Relaxed point defects in RhSi (Pnma)

Each is one defect in a periodic cell, named by the atoms that it adds and removes. Nearby atoms may have rearranged, and its site needn't be the most stable one. Unless it was free, the lattice is the bulk crystal's, which may come from another functional.

One Rh vacancy (Rh31Si32), relaxed in r2SCAN:
63
Lattice="5.5448 -6.1772 6.3785 -5.5448 -6.1772 6.3785 -5.5448 -6.1772 -6.3785" pbc="T T T"
Si -4.525 -8.505 -2.836
Si -4.478 -5.405 -2.787
Rh -2.784 -10.061 -1.901
Rh -8.34 -10.048 -1.9
Rh -2.77 -6.97 -1.894
Rh -2.77 -3.84 -1.894
Rh -5.563 -10.048 -1.289
Rh -5.55 -6.962 -1.32
Si -7.314 -8.519 -0.356
Si -1.747 -8.519 -0.358
Si -1.747 -5.405 -0.371
Si -1.747 -2.291 -0.358
Si -7.324 -11.582 -0.343
Si -1.701 -11.582 -0.314
Si -3.785 -10.048 0.362
Si -3.792 -6.955 0.357
Rh -5.526 -11.582 1.298
Rh -5.536 -8.502 1.29
Rh 0.009 -8.473 1.299
Rh 0.01 -5.405 1.293
Rh 0.009 -2.337 1.299
Rh -8.354 -11.582 1.913
Rh -2.69 -11.582 1.922
Rh -2.762 -8.502 1.887
Rh -2.772 -5.405 1.889
Si -6.552 -13.134 2.835
Si -1.012 -13.083 2.773
Si -1.012 -10.081 2.773
Si -6.552 -10.03 2.835
Si -1.031 -6.943 2.83
Si -1.031 -3.867 2.83
Si 1.02 -8.482 3.542
Si -4.536 -5.405 3.548
Si 1.021 -5.405 3.543
Si -4.517 -14.682 3.552
Si -4.522 -11.582 3.572
Si -4.517 -8.482 3.552
Rh -2.771 -13.146 4.475
Rh -2.771 -10.018 4.475
Rh -2.795 -6.939 4.478
Rh 2.76 -6.926 4.478
Rh -5.565 -16.239 5.128
Rh -5.546 -13.147 5.09
Rh -5.546 -10.017 5.09
Rh -0.005 -10.025 5.059
Rh -5.565 -6.925 5.128
Rh -0.018 -6.939 5.09
Si -1.759 -11.582 5.996
Si -1.769 -8.468 6.022
Si -3.781 -13.131 6.74
Si -3.781 -10.033 6.74
Si 1.753 -10.032 6.736
Si 1.76 -6.939 6.74
Si -3.859 -16.247 6.792
Si -3.859 -6.917 6.792
Rh 0.007 -11.582 7.653
Rh 0.009 -8.485 7.668
Rh -2.763 -14.686 8.278
Rh -2.761 -11.582 8.267
Rh -2.763 -8.479 8.278
Rh 2.782 -8.485 8.265
Si -1.024 -13.121 9.196
Si -1.024 -10.044 9.196

One Si vacancy (Rh32Si31), relaxed in r2SCAN:
63
Lattice="5.5448 -6.1772 6.3785 -5.5448 -6.1772 6.3785 -5.5448 -6.1772 -6.3785" pbc="T T T"
Si -4.536 -8.395 -2.822
Rh -8.326 -10.022 -1.899
Rh -2.792 -10.04 -1.903
Rh -2.795 -7.043 -1.835
Rh -2.795 -3.767 -1.835
Rh -5.554 -10.018 -1.311
Rh -5.603 -6.926 -1.244
Si -7.281 -11.582 -0.37
Si -1.736 -11.582 -0.395
Si -7.276 -8.473 -0.367
Si -1.803 -5.405 -0.385
Si -1.742 -8.506 -0.345
Si -1.742 -2.304 -0.345
Si -3.789 -10.047 0.343
Si -3.801 -6.942 0.384
Rh -0.008 -11.582 1.215
Rh -5.508 -11.582 1.293
Rh -5.527 -8.562 1.309
Rh 0.024 -8.597 1.305
Rh -0.005 -5.405 1.29
Rh 0.024 -2.213 1.305
Rh -8.283 -11.582 1.835
Rh -2.751 -11.582 1.886
Rh -2.743 -8.541 1.9
Rh -2.764 -5.405 1.912
Si -1.006 -6.981 2.806
Si -1.006 -3.829 2.806
Si -6.611 -13.102 2.859
Si -0.973 -13.022 2.888
Si -6.611 -10.063 2.859
Si -0.973 -10.142 2.888
Si -4.508 -14.638 3.543
Si -4.508 -8.526 3.543
Si 0.998 -5.405 3.54
Si -4.519 -11.582 3.552
Si 1.009 -8.592 3.557
Si -4.537 -5.405 3.561
Rh -2.799 -13.11 4.489
Rh -2.799 -10.055 4.489
Rh -2.781 -6.966 4.479
Rh 2.753 -6.947 4.475
Rh -5.558 -16.159 5.058
Rh -5.561 -13.114 5.1
Rh -5.561 -10.051 5.1
Rh -0.058 -10.061 5.134
Rh -5.558 -7.005 5.058
Rh -0.009 -6.969 5.067
Si -1.753 -11.582 6.038
Si -1.731 -8.514 6.012
Si -3.794 -16.23 6.716
Si -3.794 -6.934 6.716
Si 1.756 -6.941 6.721
Si -3.8 -13.143 6.763
Si -3.8 -10.021 6.763
Si 1.743 -10.045 6.763
Rh 0.007 -11.582 7.683
Rh 0.017 -8.426 7.687
Rh -2.758 -14.714 8.285
Rh -2.771 -11.582 8.281
Rh -2.758 -8.45 8.285
Rh 2.802 -8.446 8.278
Si -1.018 -13.147 9.19
Si -1.018 -10.018 9.19
